Computed properties of Ni9Ga3B2C (P-3m1)

This crystal was derived from Co3GaC (Pm-3m; itself a constructed crystal) by replacing Co by Ni, then replacing 66.7% of the C by B in an ordered pattern.

Our DFT code relaxed the cell in r2SCAN, with our DFT code's soft PAW datasets, plane waves to 500 eV, Gaussian smearing of 0.1 eV. A copy was also relaxed with the hybrid HSE06 (our DFT code) and PBEsol (our DFT code).

Computing times, on virtual CPUs of a shared AMD EPYC server
Method | k-points | One run
r2SCAN (our DFT code) | 10×10×7 | 2 min on 1 CPU
r2SCAN (VASP) | 10×10×7 | not given
PBEsol (our DFT code) | 10×10×7 | 1.7 min on 1 CPU
r2SCAN+rVV10 (our DFT code) | 10×10×7 | 68 s on 8 CPUs
HSE06 (our DFT code) | 10×10×7 | 95 s on 16 CPUs
One run is the wall time to compute the 15-atom cell from scratch, at fixed geometry with those k-points, plus any analysis of its bands, orbitals and charges, which differs between methods.

A machine-learned potential finds that this structure, once disturbed, distorts and gains at least 68 meV per atom. The properties listed below are for a state with no moment on Ni. The formation energy's elemental references include diamond-cubic C. HSE06 tends to make a metal's bands too wide and its moments too large, so a GGA is often nearer to measurement. The density of states is a broadened average over interpolated bands, and can be 20% or more from the value at the Fermi level itself.

The crystal is trigonal (P-3m1). Its primitive cell in POSCAR format:
Ni9Ga3B2C
1.0
0 -3.7634 -3.7634
-3.7634 0 -3.7634
3.7814 3.7814 -3.7814
B C Ni Ga
2 1 9 3
Direct
0.6667 0.6667 0.1697
0.3333 0.3333 0.8303
0 0 0.5
0.5 0 0
0.8351 0.3297 0.3379
0.1649 0.6703 0.6621
0 0.5 0
0.3297 0.8351 0.3379
0.6703 0.1649 0.6621
0.8351 0.8351 0.3379
0.1649 0.1649 0.6621
0.5 0.5 0
0 0 0
0.3333 0.3333 0.3275
0.6667 0.6667 0.6725

At 0 K, the machine-learned potential PET-OMat-S finds it unstable, with imaginary vibration at the zone centre (down to 83i cm⁻¹).

Method | Formation energy (eV/atom) | Volume per atom (Å³) | Density of states within 0.4 eV of E_F (states/eV per atom)
r2SCAN | −0.146 | 10.71 | 0.52
HSE06 | −0.172 | 10.66 | 0.35
PBEsol | −0.195 | 10.63 | 0.55

It has no band gap in r2SCAN, and the states at the Fermi level are mainly Ni d. It has none in HSE06 either.